Relaxed crystal structures

SrLaNiTaO6 (Pc), relaxed in r2SCAN+U:
{"group": "Pn", "cell": {"a": 5.621, "b": 5.652, "c": 7.947, "beta": 90.07}, "sites": [["La", "2a", 0.994, 0.7862, 0.25], ["Sr", "2a", 0.0067, 0.7228, 0.7475], ["Ni", "2a", 0.5014, 0.7489, -0.0022], ["Ta", "2a", 0.0017, 0.253, -0.0018], ["O", "2a", 0.0655, 0.2313, 0.2416], ["O", "2a", 0.9206, 0.2639, 0.7537], ["O", "2a", 0.729, 0.036, 0.0313], ["O", "2a", 0.2834, 0.457, 0.9572], ["O", "2a", 0.7172, 0.0208, 0.4599], ["O", "2a", 0.299, 0.4653, 0.5384]]}

BaLaNiPaO6 (Pc), relaxed in r2SCAN+U:
{"group": "Pn", "cell": {"a": 5.882, "b": 5.951, "c": 8.342, "beta": 90.64}, "sites": [["La", "2a", 0.992, 0.8003, 0.25], ["Ba", "2a", 0.0116, 0.7321, 0.7458], ["Ni", "2a", 0.5068, 0.7509, -0.0047], ["Pa", "2a", 0.0065, 0.2618, -0.0058], ["O", "2a", 0.0652, 0.2154, 0.2477], ["O", "2a", 0.8977, 0.2638, 0.7415], ["O", "2a", 0.7326, 0.0258, 0.0284], ["O", "2a", 0.3097, 0.4588, 0.9434], ["O", "2a", 0.7405, 0.0137, 0.4539], ["O", "2a", 0.303, 0.4432, 0.5485]]}

NiHf(BO3)2 (R-3), relaxed in r2SCANh:
{"group": "R-3", "cell": {"a": 4.717, "c": 14.928}, "sites": [["Ni", "3a", 0, 0, 0], ["Hf", "3b", 0, 0, 0.5], ["B", "6c", 0, 0, 0.2525], ["O", "18f", 0.2902, -0.0021, 0.2505]]}
